Relaxed structures: Ia-3 Gd2O3(110) on Fm-3m CaF2(110)

1 cell of Gd2O3(110) on 4 of CaF2(110), with [1-11] along [1-1-1]; the film is strained by +1.3% and +1.3% in the plane and −0.8% along its normal. The learned potential PET-MAD placed the film on the substrate, for up to three pairs of terminations. DFT then relaxed up to 6 Å on each side of the interface, with the rest of the substrate held and the rest of the film rigid, and the same atoms of each slab alone.

The interface (40 Ca, 80 F, 40 Gd and 60 O atoms), relaxed in r2SCAN+rVV10:
220
Lattice="7.6747 5.4269 0 -7.6747 5.4269 0 0 0 50.4" pbc="T T F"
F 0.003 1.426 7.192
F -3.834 4 7.2
F 0.003 4 7.2
F 3.841 4 7.2
F -3.835 6.853 7.192
F 0.003 6.853 7.192
F 3.84 6.853 7.192
F 0.003 9.427 7.2
Ca -1.916 2.713 7.38
Ca 1.922 2.713 7.38
Ca -1.916 8.14 7.38
Ca 1.921 8.14 7.38
Ca 0.001 0 9.051
Ca -3.836 5.427 9.051
Ca 0.001 5.427 9.051
Ca 3.839 5.427 9.051
F -5.754 4.078 9.156
F -1.916 4.078 9.156
F 1.921 4.078 9.156
F 5.758 4.078 9.156
F -5.754 6.775 9.154
F -1.917 6.775 9.154
F 1.921 6.775 9.154
F 5.758 6.775 9.154
F 0.001 1.355 11.038
F -3.836 4.071 11.039
F 0.001 4.071 11.039
F 3.839 4.071 11.039
F -3.836 6.782 11.038
F 0.001 6.782 11.038
F 3.839 6.782 11.038
F 0.001 9.498 11.039
Ca -1.918 2.713 11.074
Ca 1.919 2.713 11.074
Ca -1.918 8.14 11.074
Ca 1.919 8.14 11.074
Ca 0 0 12.968
F -1.919 1.357 12.968
F 1.919 1.357 12.968
F -5.756 4.07 12.968
F -1.919 4.07 12.968
F 1.919 4.07 12.968
F 5.756 4.07 12.968
Ca -3.837 5.427 12.968
Ca 0 5.427 12.968
Ca 3.837 5.427 12.968
F -1.919 6.784 12.968
F 1.919 6.784 12.968
F 0 1.357 14.887
Ca -1.919 2.713 14.887
Ca 1.919 2.713 14.887
F -3.837 4.07 14.887
F 0 4.07 14.887
F 3.837 4.07 14.887
F -3.837 6.784 14.887
F 0 6.784 14.887
F 3.837 6.784 14.887
Ca -1.919 8.14 14.887
Ca 1.919 8.14 14.887
F 0 9.497 14.887
Ca 0 0 16.805
F -1.919 1.357 16.805
F 1.919 1.357 16.805
F -5.756 4.07 16.805
F -1.919 4.07 16.805
F 1.919 4.07 16.805
F 5.756 4.07 16.805
Ca -3.837 5.427 16.805
Ca 0 5.427 16.805
Ca 3.837 5.427 16.805
F -1.919 6.784 16.805
F 1.919 6.784 16.805
F 0 1.357 18.724
Ca -1.919 2.713 18.724
Ca 1.919 2.713 18.724
F -3.837 4.07 18.724
F 0 4.07 18.724
F 3.837 4.07 18.724
F -3.837 6.784 18.724
F 0 6.784 18.724
F 3.837 6.784 18.724
Ca -1.919 8.14 18.724
Ca 1.919 8.14 18.724
F 0 9.497 18.724
Ca 0.013 0.012 20.622
F 1.922 1.363 20.643
F -5.746 4.066 20.615
F -1.912 4.059 20.648
Ca -3.849 5.425 20.637
Ca 3.847 5.42 20.648
F -1.956 6.768 20.618
F 1.955 6.769 20.629
F -1.893 9.504 20.629
F -1.922 1.36 20.653
F 1.878 4.07 20.658
Ca -0.013 5.426 20.661
F 0.002 1.359 22.539
F -3.83 4.107 22.536
F 3.822 4.081 22.514
F -0.002 6.804 22.475
Ca -1.907 8.123 22.492
Ca 1.951 8.101 22.51
F 0.092 9.476 22.523
Ca -1.934 2.725 22.581
Ca 1.883 2.76 22.576
F -3.896 6.83 22.592
F 3.885 6.805 22.607
F -0.083 4.075 22.653
F -1.897 9.46 24.312
F 1.799 6.738 24.386
F -1.853 6.778 24.4
Ca 0.024 10.74 24.38
F -5.557 4.019 24.547
F 1.948 4.051 24.455
Ca 3.821 5.451 24.541
Ca -3.839 5.604 24.499
F -1.747 1.338 24.608
F 1.797 1.359 24.645
F -2.176 4.048 24.647
Ca -0.029 5.27 24.691
O 3.949 4.047 26.266
Gd 1.655 8.049 26.327
O -0.062 9.599 26.297
O 0.067 3.603 26.403
Gd -1.918 8.172 26.358
Gd -1.954 2.673 26.532
O 3.685 6.995 26.505
Gd 2.17 2.76 26.581
O -3.687 6.61 26.574
O -0.032 6.661 26.642
O -2.196 4.219 28.114
Gd 4.086 5.371 28.077
O -1.606 1.281 28.244
Gd -0.022 5.031 28.25
O 2.041 9.212 28.175
O 1.606 1.301 28.34
Gd 0.024 10.501 28.328
O 2.119 4.221 28.429
O -1.958 9.186 28.436
Gd -4.094 5.465 28.495
O 0.099 6.711 29.834
Gd -2.198 2.716 29.967
O 3.662 6.618 29.959
O -3.69 7.066 30.08
Gd 1.899 2.693 30.155
Gd 1.927 8.123 30.201
O -0.174 3.766 30.258
Gd -1.655 8.096 30.399
O 0.175 9.612 30.422
O -3.921 4.111 30.495
Gd 0.256 5.401 31.819
O -1.86 1.602 31.891
O -6.015 6.588 31.883
O 2.227 4.092 31.987
Gd 3.829 5.737 32.049
O 5.433 4.085 32.113
Gd -3.846 5.759 32.051
O -1.679 6.574 32.218
O 1.849 7.016 32.207
Gd 7.408 5.407 32.28
O -3.741 4.094 33.612
Gd 1.653 2.679 33.698
O -0.164 4.195 33.701
O 0.155 9.192 33.834
Gd -1.922 2.689 33.928
Gd -1.92 8.114 33.929
O -4 7.04 34.025
O -0.106 1.284 34.245
O 3.995 6.61 34.155
Gd 2.178 8.126 34.159
O 5.511 4.23 35.639
Gd -3.578 5.397 35.577
O 1.982 3.789 35.651
O -1.599 6.717 35.745
Gd 0.002 5.067 35.808
Gd 0.003 10.475 35.806
O 1.604 6.713 35.872
O -1.983 3.773 35.967
O -5.505 4.22 35.974
Gd 3.576 5.407 36.039
O 0.106 1.277 37.37
O -4.008 6.606 37.455
Gd -2.183 8.133 37.452
O 3.989 7.044 37.596
Gd 1.918 2.689 37.686
Gd 1.915 8.118 37.687
O -0.161 9.19 37.778
Gd -1.657 2.672 37.919
O 0.167 4.197 37.917
O 3.727 4.101 38.001
Gd -7.417 5.424 39.282
O 1.655 6.564 39.334
O -1.825 6.993 39.344
O -5.417 4.096 39.448
Gd -3.841 5.731 39.493
Gd 3.855 5.771 39.504
O -2.249 4.105 39.569
O 1.844 1.619 39.697
Gd -0.286 5.396 39.701
O 5.997 6.593 39.667
O -0.166 9.544 41.046
O 4.001 4.079 41.053
Gd 1.681 8.056 41.134
O 0.122 3.738 41.284
O 3.668 7.02 41.432
Gd -1.903 8.085 41.408
Gd -1.984 2.667 41.464
O -3.669 6.606 41.575
Gd 2.162 2.698 41.694
O -0.081 6.665 41.73
Gd 4.192 5.275 42.88
O 6.09 6.533 42.887
Gd 0.005 4.974 43.025
O 2.003 9.238 42.951
Gd -0.031 10.47 43.023
O -2.151 4.37 43.053
O 2.115 4.489 43.238
Gd -4.204 5.291 43.203
O -6.002 6.58 43.156
O -1.89 9.2 43.306

The strained slab of Ia-3 Gd2O3(110) alone (40 Gd and 60 O atoms), relaxed in r2SCAN+rVV10:
100
Lattice="7.6747 5.4269 0 -7.6747 5.4269 0 0 0 30.24" pbc="T T F"
O 3.959 4.056 6.49
O -0.107 9.608 6.561
O 0.142 3.439 6.748
Gd 1.555 8.138 6.685
O 3.658 7.274 6.824
Gd -1.925 2.734 6.894
Gd -1.952 8.205 6.871
Gd 2.256 2.758 7.038
O -3.624 6.705 7.081
O -0.024 6.798 7.147
Gd 4.036 5.482 8.218
O -2.161 4.216 8.42
O -1.636 1.329 8.495
Gd 0.013 5.03 8.511
O 1.967 9.228 8.491
Gd 0.002 10.537 8.595
O 1.617 1.29 8.719
O 2.168 4.224 8.736
Gd -4.097 5.458 8.831
O -2.009 9.275 8.783
O 3.661 6.616 10.241
O 0.095 6.696 10.169
Gd -2.2 2.712 10.287
O -3.68 7.059 10.411
Gd 1.913 2.701 10.497
Gd 1.908 8.11 10.508
O -0.161 3.764 10.558
Gd -1.656 8.104 10.718
O 0.161 9.627 10.715
O -3.917 4.096 10.808
Gd 0.26 5.401 12.128
O -1.857 1.603 12.201
O -6.012 6.588 12.193
O 2.231 4.092 12.296
O 5.436 4.085 12.423
Gd 3.832 5.737 12.359
Gd -3.843 5.759 12.361
O -1.676 6.575 12.528
O 1.852 7.016 12.517
Gd 7.412 5.407 12.59
O -3.738 4.094 13.922
Gd 1.657 2.679 14.008
O -0.161 4.195 14.011
O 0.158 9.192 14.144
Gd -1.919 2.69 14.238
Gd -1.917 8.115 14.239
O -3.997 7.04 14.335
O 3.998 6.61 14.465
Gd 2.182 8.127 14.469
O -0.102 1.285 14.555
O 5.514 4.231 15.949
Gd -3.575 5.397 15.887
O 1.986 3.789 15.961
Gd 0.006 5.067 16.118
O -1.596 6.717 16.055
Gd 0.007 10.475 16.116
O 1.607 6.714 16.182
O -1.98 3.773 16.276
O -5.502 4.22 16.284
Gd 3.579 5.407 16.349
O 0.109 1.277 17.68
O -4.005 6.607 17.765
Gd -2.179 8.133 17.762
O 3.992 7.045 17.906
Gd 1.921 2.689 17.995
Gd 1.919 8.119 17.996
O -0.158 9.19 18.088
Gd -1.654 2.672 18.229
O 0.171 4.198 18.227
O 3.73 4.101 18.311
Gd -7.414 5.425 19.592
O 1.659 6.564 19.644
O -1.822 6.993 19.654
O -5.413 4.097 19.758
Gd -3.838 5.731 19.802
Gd 3.859 5.771 19.814
O -2.245 4.105 19.879
O 1.848 1.619 20.007
Gd -0.282 5.396 20.011
O 6 6.593 19.977
O 4.004 4.079 21.363
Gd 1.684 8.056 21.444
O -0.162 9.544 21.356
O 0.125 3.738 21.593
O 3.671 7.021 21.742
Gd -1.899 8.085 21.718
Gd -1.981 2.668 21.774
O -3.665 6.606 21.885
Gd 2.165 2.698 22.003
O -0.078 6.666 22.04
Gd 4.195 5.275 23.19
O 6.094 6.533 23.197
Gd 0.008 4.975 23.335
O 2.006 9.238 23.261
Gd -0.028 10.47 23.332
O -2.147 4.371 23.363
O 2.118 4.489 23.547
Gd -4.2 5.291 23.513
O -5.999 6.581 23.466
O -1.887 9.2 23.616

The interface (40 Ca, 80 F, 40 Gd and 60 O atoms), relaxed in r2SCAN+rVV10:
220
Lattice="7.6747 5.4269 0 -7.6747 5.4269 0 0 0 50.4" pbc="T T F"
F 0.003 1.426 7.135
F -3.834 4 7.143
F 0.003 4 7.143
F 3.841 4 7.143
F -3.835 6.853 7.135
F 0.003 6.853 7.135
F 3.84 6.853 7.135
F 0.003 9.427 7.143
Ca -1.916 2.713 7.323
Ca 1.922 2.713 7.323
Ca -1.916 8.14 7.323
Ca 1.921 8.14 7.323
Ca 0.001 0 8.994
Ca -3.836 5.427 8.994
Ca 0.001 5.427 8.994
Ca 3.839 5.427 8.994
F -5.754 4.078 9.099
F -1.916 4.078 9.099
F 1.921 4.078 9.099
F 5.758 4.078 9.099
F -5.754 6.775 9.097
F -1.917 6.775 9.097
F 1.921 6.775 9.097
F 5.758 6.775 9.097
F 0.001 1.355 10.981
Ca -1.918 2.713 11.016
Ca 1.919 2.713 11.016
F -3.836 4.071 10.982
F 0.001 4.071 10.982
F 3.839 4.071 10.982
F -3.836 6.782 10.981
F 0.001 6.782 10.981
F 3.839 6.782 10.981
Ca -1.918 8.14 11.016
Ca 1.919 8.14 11.016
F 0.001 9.498 10.982
Ca 0 0 12.911
F -1.919 1.357 12.911
F 1.919 1.357 12.911
F -5.756 4.07 12.911
F -1.919 4.07 12.911
F 1.919 4.07 12.911
F 5.756 4.07 12.911
Ca -3.837 5.427 12.911
Ca 0 5.427 12.911
Ca 3.837 5.427 12.911
F -1.919 6.784 12.911
F 1.919 6.784 12.911
F 0 1.357 14.829
Ca -1.919 2.713 14.829
Ca 1.919 2.713 14.829
F -3.837 4.07 14.829
F 0 4.07 14.829
F 3.837 4.07 14.829
F -3.837 6.784 14.829
F 0 6.784 14.829
F 3.837 6.784 14.829
Ca -1.919 8.14 14.829
Ca 1.919 8.14 14.829
F 0 9.497 14.829
Ca 0 0 16.748
F -1.919 1.357 16.748
F 1.919 1.357 16.748
F -5.756 4.07 16.748
F -1.919 4.07 16.748
F 1.919 4.07 16.748
F 5.756 4.07 16.748
Ca -3.837 5.427 16.748
Ca 0 5.427 16.748
Ca 3.837 5.427 16.748
F -1.919 6.784 16.748
F 1.919 6.784 16.748
F 0 1.357 18.667
Ca -1.919 2.713 18.667
Ca 1.919 2.713 18.667
F -3.837 4.07 18.667
F 0 4.07 18.667
F 3.837 4.07 18.667
F -3.837 6.784 18.667
F 0 6.784 18.667
F 3.837 6.784 18.667
Ca -1.919 8.14 18.667
Ca 1.919 8.14 18.667
F 0 9.497 18.667
F -1.927 6.785 20.549
F -1.917 1.356 20.581
F -5.732 4.071 20.587
F -1.925 4.063 20.59
F 1.9 4.078 20.57
F 5.758 4.091 20.594
Ca -7.661 5.429 20.611
Ca -3.829 5.425 20.576
Ca -0.012 5.434 20.56
Ca 3.828 5.438 20.599
F -5.757 6.782 20.567
F 1.926 6.787 20.589
F -0.033 6.827 22.425
F -0.003 1.367 22.493
Ca -1.905 2.672 22.512
Ca 1.887 2.706 22.453
F -3.796 4.074 22.546
F -0.04 4.075 22.491
F 3.751 4.083 22.53
F -3.834 6.799 22.452
F 3.869 6.793 22.505
Ca 1.952 8.146 22.507
Ca -1.931 8.188 22.452
F 0.096 9.515 22.555
Ca -0.022 5.508 24.305
F -5.712 6.758 24.295
F -1.967 6.766 24.312
F 1.865 6.771 24.299
F -1.906 9.432 24.317
Ca -3.834 5.455 24.399
F 5.816 6.699 24.401
F 1.765 4.021 24.534
Ca 3.84 5.439 24.517
F -5.626 4.029 24.648
Ca 0.025 10.776 24.607
F -1.904 4.007 24.679
Gd 2.178 2.617 26.279
O -0.007 6.508 26.278
O 3.706 7.035 26.286
Gd -1.914 7.915 26.342
O 4.015 4.007 26.398
O 0.185 1.514 26.469
Gd -1.904 2.377 26.459
O -3.893 6.52 26.451
Gd 1.656 8.039 26.523
O -0.245 9.39 26.502
O -1.836 4.055 27.896
O 1.684 3.921 28.032
Gd 3.579 5.466 28.015
O -5.565 4.351 28.105
Gd -7.633 5.4 28.196
Gd -0.037 5.489 28.273
O 5.632 6.511 28.338
Gd -3.588 5.437 28.445
O 1.803 6.862 28.52
O -1.792 6.995 28.454
Gd -1.656 2.726 29.9
O 3.907 4.356 29.964
O -0.227 9.33 29.95
O 0.328 1.419 30.051
Gd 1.904 3.066 30.134
Gd 1.925 8.529 30.096
O -4.172 6.849 30.163
O -3.592 3.914 30.272
O -0.109 4.342 30.296
Gd -2.182 8.175 30.341
O 2.02 6.86 31.672
O -2.078 1.535 31.762
Gd 7.415 5.446 31.758
O -1.758 6.532 31.895
Gd -3.833 5.454 31.989
Gd 3.84 5.456 31.989
O -5.913 4.38 32.085
O 2.082 3.95 32.215
Gd 0.265 5.466 32.219
O 5.656 4.051 32.305
Gd 2.184 8.164 33.637
O 0.069 1.129 33.711
O -4.077 6.997 33.699
O -3.512 4.057 33.805
Gd -1.911 2.407 33.869
O -0.309 4.053 33.932
Gd -1.91 7.814 33.866
O 3.779 6.54 34.027
O 0.257 6.986 34.035
Gd 1.663 2.746 34.099
O -1.807 9.47 35.43
Gd -4.096 5.472 35.513
O 1.753 9.373 35.515
Gd 0.005 0.028 35.746
O 2.076 4.384 35.656
Gd 0.002 5.458 35.747
O -2.074 6.53 35.838
O -1.746 1.537 35.977
Gd 4.104 5.439 35.979
O 1.814 1.441 36.061
Gd -1.657 8.167 37.394
O -0.253 3.928 37.458
O -3.773 4.369 37.466
Gd 1.916 3.099 37.626
O 0.314 6.859 37.562
Gd 1.916 8.504 37.624
O 3.52 6.851 37.688
O 4.082 3.914 37.793
O -0.065 9.783 37.782
Gd -2.18 2.746 37.855
O 1.993 1.443 39.13
Gd -0.275 5.437 39.222
O -2.097 6.943 39.207
Gd -3.837 5.457 39.429
Gd 3.843 5.459 39.442
O 5.923 6.523 39.381
O 1.755 4.404 39.521
Gd -7.391 5.49 39.647
O -5.585 3.98 39.702
O -2.036 4.026 39.776
Gd 2.175 2.803 41.092
O 0.075 6.627 41.101
O 4.137 4.044 41.188
O 3.583 7.003 41.161
Gd -1.931 7.871 41.311
Gd -1.933 2.357 41.408
O -3.9 6.578 41.406
O -0.292 9.503 41.404
O 0.25 1.561 41.488
Gd 1.708 8.247 41.683
O -1.866 4.1 42.762
O 1.71 4.078 42.783
Gd 3.483 5.537 42.83
Gd 0.003 0.06 42.973
Gd 0.032 5.544 42.984
O -5.584 4.626 43.064
O 5.616 6.162 43.118
Gd -3.456 5.438 43.151
O -1.825 6.892 43.291
O 1.782 6.813 43.36

The strained slab of Ia-3 Gd2O3(110) alone (40 Gd and 60 O atoms), relaxed in r2SCAN+rVV10:
100
Lattice="7.6747 5.4269 0 -7.6747 5.4269 0 0 0 30.24" pbc="T T F"
O -0.016 6.515 6.502
Gd 2.261 2.662 6.565
O 4.092 3.943 6.636
O 3.64 7.229 6.572
O 0.22 1.699 6.774
Gd -1.925 2.344 6.784
Gd -1.899 7.795 6.772
O -3.963 6.583 6.87
Gd 1.576 8.052 6.945
O -0.346 9.304 6.942
O -1.853 4.018 8.129
Gd 3.605 5.463 8.154
O 1.767 3.92 8.272
O -5.591 4.347 8.42
Gd -7.604 5.448 8.394
Gd -0.014 5.418 8.452
O 5.633 6.534 8.556
Gd -3.613 5.407 8.736
O 1.765 6.841 8.792
O -1.753 6.907 8.782
Gd -1.642 2.729 10.177
O 3.926 4.392 10.185
O -0.233 9.359 10.214
O 0.326 1.44 10.321
Gd 1.929 3.074 10.388
O -4.167 6.854 10.436
Gd 1.899 8.529 10.385
O -0.095 4.343 10.53
O -3.593 3.897 10.553
Gd -2.168 8.193 10.604
O 2.023 6.862 11.927
O -2.075 1.536 12.017
Gd 7.417 5.448 12.014
O -1.756 6.533 12.15
Gd -3.831 5.456 12.244
Gd 3.842 5.458 12.244
O -5.911 4.381 12.34
O 2.084 3.951 12.47
Gd 0.267 5.468 12.475
O 5.658 4.053 12.561
Gd 2.186 8.165 13.892
O 0.071 1.13 13.966
O -4.075 6.999 13.954
Gd -1.909 2.409 14.124
O -3.51 4.058 14.06
Gd -1.908 7.816 14.121
O -0.307 4.055 14.187
O 3.781 6.541 14.282
O 0.259 6.988 14.29
Gd 1.665 2.748 14.354
O -1.805 9.472 15.685
Gd -4.094 5.474 15.768
O 1.756 9.375 15.771
O 2.078 4.386 15.912
Gd 0.007 0.03 16.001
Gd 0.004 5.46 16.002
O -2.072 6.531 16.093
O -1.744 1.539 16.233
Gd 4.107 5.44 16.234
O 1.816 1.442 16.316
Gd -1.654 8.169 17.649
O -0.251 3.93 17.713
O -3.771 4.371 17.721
O 0.316 6.86 17.817
Gd 1.918 3.1 17.881
O 3.522 6.853 17.943
Gd 1.918 8.505 17.879
O 4.085 3.916 18.049
O -0.062 9.784 18.037
Gd -2.177 2.748 18.11
O 1.995 1.445 19.385
Gd -0.272 5.438 19.478
O -2.095 6.945 19.462
O 5.926 6.525 19.636
Gd -3.834 5.459 19.684
Gd 3.845 5.461 19.697
O 1.757 4.406 19.776
Gd -7.389 5.492 19.902
O -5.582 3.982 19.958
O -2.034 4.028 20.032
Gd 2.177 2.805 21.347
O 4.139 4.046 21.444
O 0.077 6.629 21.356
O 3.585 7.005 21.416
Gd -1.929 7.872 21.566
O 0.252 1.563 21.743
Gd -1.931 2.359 21.663
O -3.898 6.58 21.661
O -0.29 9.505 21.659
Gd 1.711 8.249 21.938
O -1.864 4.102 23.017
O 1.712 4.08 23.039
Gd 3.485 5.538 23.086
Gd 0.005 0.062 23.229
Gd 0.034 5.546 23.239
O -5.581 4.628 23.319
Gd -3.454 5.439 23.406
O 5.619 6.163 23.373
O -1.823 6.894 23.546
O 1.785 6.815 23.615
